Relaxed surfaces of RbOH (Cmc21)

Miller indices refer to the conventional cell with roughly a = 4.1 Å, b = 11.4 Å, c = 4.2 Å. A slab's termination, or an adsorbate's site, needn't be the most stable one. Unless it was free, the lattice is the bulk crystal's, which may come from another functional.

A (010) slab (6 H, 6 O and 6 Rb atoms), relaxed in r2SCAN:
18
Lattice="4.1187 0 0 0 4.2196 0 0 0 31.4168" pbc="T T F"
H 0 3.068 7.821
O 0 3.072 8.783
Rb 2.059 0.963 9.075
Rb 0 3.059 11.512
O 2.059 1.049 11.907
H 2.059 0.39 12.621
H 2.059 2.5 13.37
O 2.059 3.156 14.087
Rb 0 0.948 14.496
Rb 2.059 3.058 16.921
O 0 1.046 17.33
H 0 0.391 18.047
H 0 2.5 18.795
O 0 3.159 19.51
Rb 2.059 0.949 19.904
Rb 0 3.073 22.341
O 2.059 0.962 22.633
H 2.059 0.958 23.596
